Relaxed point defects in CdZn3Te4 (P-43m)

Each is one defect in a periodic cell, named by the atoms that it adds and removes. Nearby atoms may have rearranged, and its site needn't be the most stable one. Unless it was free, the lattice is the bulk crystal's, which may come from another functional.

One interstitial Li atom (Cd8LiTe32Zn24), relaxed in r2SCAN+rVV10 with the lattice free:
65
Lattice="12.4143 0 0 0 12.4143 0 12.4143 12.4143 12.4499" pbc="T T T"
Te 1.635 1.632 1.579
Te 7.824 1.624 1.599
Te 4.606 4.603 1.609
Te 10.802 4.602 1.599
Te 1.626 7.822 1.599
Te 7.823 7.82 1.609
Te 4.604 10.8 1.599
Te 10.794 10.791 1.579
Zn 6.214 3.106 3.098
Zn 12.421 3.156 3.098
Zn 3.108 6.212 3.098
Zn 9.32 6.212 3.098
Zn 6.214 9.318 3.098
Zn 12.421 9.267 3.098
Zn 3.159 12.419 3.098
Zn 9.27 12.419 3.098
Li 12.421 12.419 3.098
Te 7.823 4.603 4.588
Te 14.04 4.602 4.597
Te 4.606 7.82 4.588
Te 10.802 7.822 4.597
Te 7.824 10.8 4.597
Te 14.049 10.791 4.617
Te 4.604 14.038 4.597
Te 10.794 14.046 4.617
Cd 6.214 6.212 6.215
Cd 12.421 6.212 6.201
Zn 9.31 9.308 6.216
Cd 6.214 12.419 6.201
Zn 15.533 15.53 6.216
Zn 15.581 9.259 6.273
Cd 12.421 12.419 6.284
Zn 9.262 15.579 6.273
Te 7.823 7.821 7.83
Te 14.023 7.812 7.834
Te 10.797 10.795 7.838
Te 17.028 10.817 7.834
Te 7.815 14.021 7.834
Te 14.045 14.043 7.838
Te 10.819 17.025 7.834
Te 17.019 17.017 7.83
Zn 12.421 9.314 9.323
Zn 18.628 9.31 9.323
Zn 9.316 12.419 9.323
Zn 15.526 12.419 9.323
Zn 12.421 15.524 9.323
Zn 18.628 15.528 9.323
Zn 9.312 18.626 9.323
Zn 15.53 18.626 9.323
Te 14.045 10.795 10.809
Te 20.229 10.817 10.812
Te 10.797 14.043 10.809
Te 17.028 14.021 10.812
Te 14.023 17.025 10.812
Te 20.238 17.017 10.816
Te 10.819 20.227 10.812
Te 17.019 20.235 10.816
Cd 12.421 12.419 12.363
Cd 18.628 12.419 12.445
Zn 21.724 15.53 12.43
Zn 15.581 15.579 12.373
Cd 12.421 18.626 12.445
Cd 18.628 18.626 12.432
Zn 15.533 21.722 12.43
Zn 21.676 21.673 12.373
